Relaxed point defects in BaNd4Os5Si15 (I4)

Each is one defect in a periodic cell, named by the atoms that it adds and removes. Nearby atoms may have rearranged, and its site needn't be the most stable one. Unless it was free, the lattice is the bulk crystal's, which may come from another functional.

One Nd vacancy (Ba2Nd7Os10Si30), relaxed in r2SCAN:
49
Lattice="9.5667 0 0 0 -9.5667 0 0 0 -9.9711" pbc="T T T"
Ba 0.016 -0.021 -9.859
Os 2.892 -8.592 -8.37
Os 8.608 -6.667 -8.384
Os 4.779 -4.785 -8.383
Os 0.971 -2.891 -8.372
Os 6.675 -0.966 -8.392
Si 4.787 -9.561 -7.355
Si 7.562 -8.559 -7.355
Si 6.706 -5.738 -7.367
Si 2.871 -3.818 -7.351
Si 5.72 -2.856 -7.365
Si 8.553 -2.028 -7.353
Si 0.998 -7.564 -7.336
Si 3.838 -6.701 -7.347
Si 9.538 -4.765 -7.345
Si 2.022 -1.003 -7.344
Si 0.012 -9.548 -5.765
Si 5.751 -7.676 -5.773
Si 7.697 -3.815 -5.766
Si 3.807 -1.893 -5.771
Si 1.874 -5.762 -5.692
Nd 2.883 -8.604 -4.96
Nd 8.606 -6.698 -4.98
Nd 0.963 -2.869 -4.966
Nd 6.702 -0.957 -5.002
Ba 4.786 -4.779 -4.848
Os 5.757 -7.678 -3.414
Os 1.898 -5.751 -3.354
Os 7.667 -3.817 -3.413
Os 3.812 -1.881 -3.413
Os 0.005 -0.002 -3.431
Si 7.662 -8.606 -2.385
Si 6.855 -5.82 -2.367
Si 5.805 -2.711 -2.379
Si 8.567 -1.894 -2.393
Si 1.905 -0.973 -2.381
Si 4.809 -0.006 -2.369
Si 0.961 -7.664 -2.339
Si 3.82 -6.763 -2.3
Si 9.548 -4.794 -2.335
Si 2.812 -3.781 -2.308
Si 8.696 -6.633 -0.769
Si 6.669 -0.966 -0.78
Si 2.876 -8.475 -0.743
Si 4.632 -4.834 -0.726
Si 1.015 -3.041 -0.742
Nd 5.756 -7.642 -0.006
Nd 7.637 -3.832 -0.015
Nd 3.809 -1.907 -0.009
